Relaxed structures: Fm-3m TiN(100) on Cmcm YBO3(100)

12 cells of TiN(100) on 2 of YBO3(100), with [010] along [001]; the film is strained by +4.1% and +2.7% in the plane and −1.1% along its normal. The learned potential PET-MAD placed the film on the substrate, for up to three pairs of terminations. DFT then relaxed up to 6 Å on each side of the interface, with the rest of the substrate held and the rest of the film rigid, and the same atoms of each slab alone.

The interface (48 B, 72 N, 144 O, 72 Ti and 48 Y atoms), relaxed in r2SCAN+rVV10:
384
Lattice="0 8.8158 0 -13.0382 0 0 0 0 48" pbc="T T F"
O -10.997 0.922 7.124
O -4.478 0.922 7.124
O -10.997 3.487 7.126
O -4.478 3.487 7.126
O -8.557 5.329 7.123
O -2.038 5.329 7.123
O -8.558 7.894 7.123
O -2.039 7.894 7.123
Y -6.52 0 7.453
Y 0 0 7.453
Y -13.036 4.41 7.453
Y -6.516 4.41 7.453
B -11.247 2.205 7.69
B -4.728 2.205 7.69
B -8.31 6.612 7.687
B -1.791 6.612 7.687
O -12.817 2.204 7.865
O -6.298 2.204 7.865
O -6.737 6.612 7.864
O -0.218 6.612 7.864
Y -9.779 0 8.918
Y -3.26 0 8.918
Y -9.778 4.408 8.921
Y -3.259 4.408 8.921
O -10.577 2.203 9.067
O -4.058 2.203 9.067
O -8.979 6.611 9.065
O -2.459 6.611 9.065
O -7.74 0.928 9.157
O -1.221 0.928 9.157
B -7.05 2.205 9.161
B -0.531 2.205 9.161
O -7.735 3.486 9.159
O -1.216 3.486 9.159
O -11.816 5.336 9.159
O -5.297 5.336 9.159
B -12.507 6.613 9.162
B -5.987 6.613 9.162
O -11.821 7.893 9.16
O -5.302 7.893 9.16
O -12.681 2.203 10.337
O -6.162 2.203 10.337
O -6.876 6.61 10.337
O -0.357 6.61 10.337
B -11.155 2.203 10.463
B -4.636 2.203 10.463
B -8.402 6.611 10.463
B -1.883 6.611 10.463
Y -6.52 0 11.083
Y 0 0 11.083
O -10.814 0.961 11.086
O -4.295 0.961 11.086
O -10.813 3.446 11.084
O -4.294 3.446 11.084
Y -6.519 4.407 11.083
Y 0 4.407 11.083
O -8.744 5.369 11.086
O -2.225 5.369 11.086
O -8.743 7.854 11.085
O -2.224 7.854 11.085
Y -9.779 0 12.841
Y -3.26 0 12.841
O -7.551 0.953 12.784
O -1.032 0.953 12.784
O -7.551 3.455 12.784
O -1.032 3.455 12.784
Y -9.779 4.408 12.841
Y -3.26 4.408 12.841
O -12.006 5.361 12.784
O -5.487 5.361 12.784
O -12.006 7.862 12.784
O -5.487 7.862 12.784
B -7.911 2.204 13.402
B -1.392 2.204 13.402
B -11.646 6.612 13.402
B -5.127 6.612 13.402
O -9.411 2.204 13.538
O -2.892 2.204 13.538
O -10.146 6.612 13.538
O -3.627 6.612 13.538
Y -6.519 0 14.768
Y 0 0 14.768
O -10.986 0.935 14.768
O -4.467 0.935 14.768
B -10.278 2.204 14.768
O -7.285 2.204 14.768
B -3.759 2.204 14.768
O -0.766 2.204 14.768
O -10.986 3.472 14.768
O -4.467 3.472 14.768
Y -6.519 4.408 14.768
Y 0 4.408 14.768
O -8.572 5.343 14.768
O -2.052 5.343 14.768
O -12.272 6.612 14.768
B -9.279 6.612 14.768
O -5.753 6.612 14.768
B -2.76 6.612 14.768
O -8.572 7.88 14.768
O -2.052 7.88 14.768
O -9.411 2.204 15.999
O -2.892 2.204 15.999
O -10.146 6.612 15.999
O -3.627 6.612 15.999
B -7.911 2.204 16.134
B -1.392 2.204 16.134
B -11.646 6.612 16.134
B -5.127 6.612 16.134
Y -9.779 0 16.695
Y -3.26 0 16.695
Y -9.779 4.408 16.695
Y -3.26 4.408 16.695
O -7.551 0.953 16.752
O -1.032 0.953 16.752
O -7.551 3.455 16.752
O -1.032 3.455 16.752
O -12.006 5.361 16.752
O -5.487 5.361 16.752
O -12.006 7.862 16.752
O -5.487 7.862 16.752
O -10.81 0.953 18.438
O -4.291 0.953 18.438
O -10.81 3.455 18.438
O -4.291 3.455 18.438
O -8.747 5.361 18.438
O -2.228 5.361 18.438
O -8.747 7.862 18.438
O -2.228 7.862 18.438
Y -6.519 0 18.495
Y 0 0 18.495
Y -6.519 4.408 18.495
Y 0 4.408 18.495
B -11.17 2.204 19.057
B -4.651 2.204 19.057
B -8.387 6.612 19.057
B -1.868 6.612 19.057
O -12.671 2.204 19.192
O -6.152 2.204 19.192
O -6.887 6.612 19.192
O -0.368 6.612 19.192
Y -9.779 0 20.422
Y -3.26 0 20.422
O -7.726 0.935 20.422
O -1.207 0.935 20.422
O -10.545 2.204 20.422
B -7.018 2.204 20.422
O -4.026 2.204 20.422
B -0.499 2.204 20.422
O -7.726 3.472 20.422
O -1.207 3.472 20.422
Y -9.779 4.408 20.422
Y -3.26 4.408 20.422
O -11.831 5.343 20.422
O -5.312 5.343 20.422
B -12.539 6.612 20.422
O -9.013 6.612 20.422
B -6.02 6.612 20.422
O -2.494 6.612 20.422
O -11.831 7.88 20.422
O -5.312 7.88 20.422
O -12.671 2.204 21.653
O -6.152 2.204 21.653
O -6.887 6.612 21.653
O -0.368 6.612 21.653
B -11.17 2.204 21.788
B -4.651 2.204 21.788
B -8.387 6.612 21.788
B -1.868 6.612 21.788
Y -6.519 0 22.349
Y 0 0 22.349
Y -6.519 4.408 22.349
Y 0 4.408 22.349
O -10.81 0.953 22.407
O -4.291 0.953 22.407
O -10.81 3.455 22.407
O -4.291 3.455 22.407
O -8.747 5.361 22.407
O -2.228 5.361 22.407
O -8.747 7.862 22.407
O -2.228 7.862 22.407
Y -3.25 0.055 24.129
O -7.537 0.945 24.105
O -1.056 0.975 24.081
O -7.575 3.432 24.081
O -1.018 3.463 24.105
Y -9.769 4.353 24.129
Y -3.269 4.463 24.129
O -12.021 5.353 24.105
O -5.463 5.383 24.081
O -11.982 7.84 24.081
O -5.501 7.871 24.105
Y -9.788 8.761 24.129
B -7.905 2.19 24.713
B -1.386 2.218 24.714
B -11.652 6.598 24.713
B -5.133 6.626 24.714
O -9.42 2.13 24.845
O -2.9 2.278 24.845
O -10.137 6.538 24.845
O -3.618 6.686 24.845
O -4.496 1.064 26.038
B -10.294 2.097 26.046
B -3.775 2.311 26.046
O -11.015 3.344 26.038
O -2.023 5.472 26.038
B -9.262 6.505 26.045
B -2.743 6.719 26.046
O -8.542 7.751 26.038
Y -6.519 0 26.089
O -10.971 0.808 26.076
O -7.313 2.248 26.098
O -0.794 2.16 26.099
O -4.452 3.6 26.076
Y 0 4.408 26.089
O -8.585 5.215 26.075
O -5.724 6.568 26.099
O -12.243 6.656 26.099
O -2.066 8.008 26.075
Y 0 0 26.265
Y -6.519 4.408 26.265
O -9.481 2.095 27.307
O -2.962 2.313 27.307
O -10.075 6.503 27.307
O -3.556 6.721 27.307
B -7.952 2.057 27.454
B -1.433 2.35 27.454
B -11.604 6.465 27.454
B -5.085 6.758 27.454
Y -3.317 0.193 27.862
O -7.676 0.743 27.881
O -1.157 3.664 27.881
Y -9.836 4.215 27.862
Y -3.201 4.601 27.862
O -11.881 5.151 27.881
O -5.362 8.072 27.881
Y -9.72 8.622 27.862
O -1.09 1.145 28.208
O -7.609 3.262 28.208
O -5.428 5.553 28.208
O -11.947 7.67 28.208
N -3.304 0.983 30.274
Ti -0.974 1.199 30.329
Ti -7.492 3.207 30.329
N -9.823 3.423 30.274
N -3.212 5.391 30.273
Ti -5.543 5.607 30.329
Ti -12.062 7.615 30.329
N -9.731 7.831 30.273
N -11.93 1.198 30.369
N -5.411 3.208 30.369
N -7.623 5.606 30.369
N -1.104 7.616 30.369
N -7.599 1.154 30.476
N -1.08 3.252 30.476
N -11.954 5.562 30.476
N -5.435 7.66 30.476
Ti -5.483 1.01 30.554
Ti -9.806 1.252 30.581
Ti -3.287 3.154 30.581
Ti -12.002 3.395 30.554
Ti -1.031 5.417 30.554
Ti -9.747 5.661 30.581
Ti -3.228 7.561 30.581
Ti -7.551 7.804 30.554
N -1.084 1.081 32.437
N -7.603 3.325 32.437
N -5.431 5.489 32.437
N -11.95 7.733 32.437
Ti -11.987 1.037 32.486
Ti -3.222 1.021 32.484
N -5.421 1.073 32.491
N -9.79 1.154 32.497
Ti -7.602 1.194 32.539
Ti -1.083 3.212 32.539
N -11.94 3.333 32.491
N -3.271 3.252 32.497
Ti -9.741 3.385 32.484
Ti -5.468 3.369 32.486
Ti -7.566 5.445 32.486
Ti -3.293 5.429 32.484
N -1.093 5.48 32.491
Ti -11.952 5.602 32.539
N -9.763 5.562 32.497
Ti -5.433 7.62 32.539
N -7.612 7.741 32.491
N -3.244 7.66 32.497
Ti -9.812 7.793 32.484
Ti -1.047 7.776 32.486
N -11.951 1.107 34.582
Ti -9.776 1.111 34.551
N -7.608 1.111 34.61
Ti -5.438 1.057 34.557
N -3.252 1.083 34.582
Ti -1.082 1.126 34.556
Ti -11.957 3.348 34.557
N -9.771 3.322 34.582
Ti -7.601 3.28 34.556
N -5.432 3.299 34.582
Ti -3.257 3.295 34.551
N -1.089 3.295 34.61
N -11.945 5.519 34.61
Ti -9.776 5.519 34.551
N -7.602 5.515 34.582
Ti -5.433 5.534 34.556
N -3.263 5.491 34.582
Ti -1.077 5.465 34.557
Ti -11.952 7.688 34.556
N -9.782 7.73 34.582
N -5.426 7.703 34.61
Ti -3.257 7.703 34.551
N -1.083 7.707 34.582
Ti -7.596 7.756 34.557
N -9.775 1.101 36.649
N -5.429 1.101 36.649
N -1.083 1.101 36.649
N -11.948 3.304 36.649
N -7.602 3.304 36.649
N -3.256 3.304 36.649
N -9.775 5.508 36.649
N -5.429 5.508 36.649
N -1.083 5.508 36.649
N -11.948 7.712 36.649
N -7.602 7.712 36.649
N -3.256 7.712 36.649
Ti -11.951 1.101 36.671
Ti -7.605 1.101 36.671
Ti -3.259 1.101 36.671
Ti -9.778 3.305 36.671
Ti -5.432 3.305 36.671
Ti -1.086 3.305 36.671
Ti -11.951 5.509 36.671
Ti -7.605 5.509 36.671
Ti -3.259 5.509 36.671
Ti -9.778 7.713 36.671
Ti -5.432 7.713 36.671
Ti -1.086 7.713 36.671
Ti -9.776 1.099 38.733
Ti -5.43 1.099 38.733
Ti -1.084 1.099 38.733
Ti -11.949 3.303 38.733
Ti -7.603 3.303 38.733
Ti -3.257 3.303 38.733
Ti -9.776 5.507 38.733
Ti -5.43 5.507 38.733
Ti -1.084 5.507 38.733
Ti -11.949 7.711 38.733
Ti -7.603 7.711 38.733
Ti -3.257 7.711 38.733
N -11.948 1.099 38.753
N -7.602 1.099 38.753
N -3.256 1.099 38.753
N -9.775 3.303 38.753
N -5.429 3.303 38.753
N -1.083 3.303 38.753
N -11.948 5.507 38.753
N -7.602 5.507 38.753
N -3.256 5.507 38.753
N -9.775 7.711 38.753
N -5.429 7.711 38.753
N -1.083 7.711 38.753
Ti -11.947 1.098 40.702
Ti -7.601 1.098 40.702
Ti -3.255 1.098 40.702
Ti -9.774 3.302 40.702
Ti -5.428 3.302 40.702
Ti -1.082 3.302 40.702
Ti -11.947 5.506 40.702
Ti -7.601 5.506 40.702
Ti -3.255 5.506 40.702
Ti -9.774 7.71 40.702
Ti -5.428 7.71 40.702
Ti -1.082 7.71 40.702
N -9.774 1.101 40.853
N -5.428 1.101 40.853
N -1.081 1.101 40.853
N -11.947 3.305 40.853
N -7.601 3.305 40.853
N -3.255 3.305 40.853
N -9.774 5.509 40.853
N -5.428 5.509 40.853
N -1.081 5.509 40.853
N -11.947 7.713 40.853
N -7.601 7.713 40.853
N -3.255 7.713 40.853

The strained slab of Fm-3m TiN(100) alone (72 N and 72 Ti atoms), relaxed in r2SCAN+rVV10:
144
Lattice="0 8.8158 0 -13.0382 0 0 0 0 24" pbc="T T F"
N -11.945 1.102 6.759
N -7.599 1.102 6.759
N -3.253 1.102 6.759
N -9.772 3.306 6.759
N -5.426 3.306 6.759
N -1.08 3.306 6.759
N -11.945 5.51 6.759
N -7.599 5.51 6.759
N -3.253 5.51 6.759
N -9.772 7.714 6.759
N -5.426 7.714 6.759
N -1.08 7.714 6.759
Ti -9.773 1.102 6.904
Ti -5.426 1.102 6.904
Ti -1.081 1.102 6.904
Ti -11.946 3.305 6.904
Ti -7.6 3.305 6.904
Ti -3.253 3.305 6.904
Ti -9.773 5.509 6.904
Ti -5.426 5.509 6.904
Ti -1.081 5.509 6.904
Ti -11.946 7.713 6.904
Ti -7.6 7.713 6.904
Ti -3.253 7.713 6.904
Ti -11.945 1.102 8.891
N -9.772 1.102 8.857
Ti -7.6 1.102 8.891
N -5.426 1.102 8.857
Ti -3.253 1.102 8.891
N -1.08 1.102 8.857
N -11.945 3.306 8.857
Ti -9.773 3.306 8.891
N -7.599 3.306 8.857
Ti -5.426 3.306 8.891
N -3.253 3.306 8.857
Ti -1.08 3.306 8.891
Ti -11.945 5.51 8.891
N -9.772 5.51 8.857
Ti -7.6 5.51 8.891
N -5.426 5.51 8.857
Ti -3.253 5.51 8.891
N -1.08 5.51 8.857
N -11.945 7.714 8.857
Ti -9.773 7.714 8.891
N -7.599 7.714 8.857
Ti -5.426 7.714 8.891
N -3.253 7.714 8.857
Ti -1.08 7.714 8.891
Ti -9.773 1.102 10.939
Ti -5.426 1.102 10.939
Ti -1.08 1.102 10.939
Ti -11.945 3.306 10.939
Ti -7.6 3.306 10.939
Ti -3.253 3.306 10.939
Ti -9.773 5.51 10.939
Ti -5.426 5.51 10.939
Ti -1.08 5.51 10.939
Ti -11.945 7.714 10.939
Ti -7.6 7.714 10.939
Ti -3.253 7.714 10.939
N -11.945 1.102 10.977
N -7.599 1.102 10.977
N -3.253 1.102 10.977
N -9.772 3.306 10.977
N -5.426 3.306 10.977
N -1.08 3.306 10.977
N -11.945 5.51 10.977
N -7.599 5.51 10.977
N -3.253 5.51 10.977
N -9.772 7.714 10.977
N -5.426 7.714 10.977
N -1.08 7.714 10.977
N -9.771 1.103 13.031
N -5.425 1.103 13.031
N -1.079 1.103 13.031
N -11.944 3.307 13.031
N -7.598 3.307 13.031
N -3.252 3.307 13.031
N -9.771 5.511 13.031
N -5.425 5.511 13.031
N -1.079 5.511 13.031
N -11.944 7.715 13.031
N -7.598 7.715 13.031
N -3.252 7.715 13.031
Ti -11.947 1.103 13.053
Ti -7.601 1.103 13.053
Ti -3.255 1.103 13.053
Ti -9.774 3.307 13.053
Ti -5.428 3.307 13.053
Ti -1.082 3.307 13.053
Ti -11.947 5.511 13.053
Ti -7.601 5.511 13.053
Ti -3.255 5.511 13.053
Ti -9.774 7.715 13.053
Ti -5.428 7.715 13.053
Ti -1.082 7.715 13.053
N -11.944 1.101 15.135
Ti -9.772 1.102 15.115
N -7.598 1.101 15.135
Ti -5.426 1.102 15.115
N -3.252 1.101 15.135
Ti -1.08 1.102 15.115
Ti -11.945 3.306 15.115
N -9.771 3.305 15.135
Ti -7.599 3.306 15.115
N -5.425 3.305 15.135
Ti -3.253 3.306 15.115
N -1.079 3.305 15.135
N -11.944 5.509 15.135
Ti -9.772 5.51 15.115
N -7.598 5.509 15.135
Ti -5.426 5.51 15.115
N -3.252 5.509 15.135
Ti -1.08 5.51 15.115
Ti -11.945 7.713 15.115
N -9.771 7.713 15.135
Ti -7.599 7.713 15.115
N -5.425 7.713 15.135
Ti -3.253 7.713 15.115
N -1.079 7.713 15.135
Ti -11.943 1.1 17.084
Ti -7.597 1.1 17.084
Ti -3.251 1.1 17.084
Ti -9.77 3.304 17.084
Ti -5.424 3.304 17.084
Ti -1.078 3.304 17.084
Ti -11.943 5.508 17.084
Ti -7.597 5.508 17.084
Ti -3.251 5.508 17.084
Ti -9.77 7.712 17.084
Ti -5.424 7.712 17.084
Ti -1.078 7.712 17.084
N -9.77 1.103 17.235
N -5.423 1.103 17.235
N -1.077 1.103 17.235
N -11.943 3.307 17.235
N -7.597 3.307 17.235
N -3.251 3.307 17.235
N -9.77 5.511 17.235
N -5.423 5.511 17.235
N -1.077 5.511 17.235
N -11.943 7.715 17.235
N -7.597 7.715 17.235
N -3.251 7.715 17.235
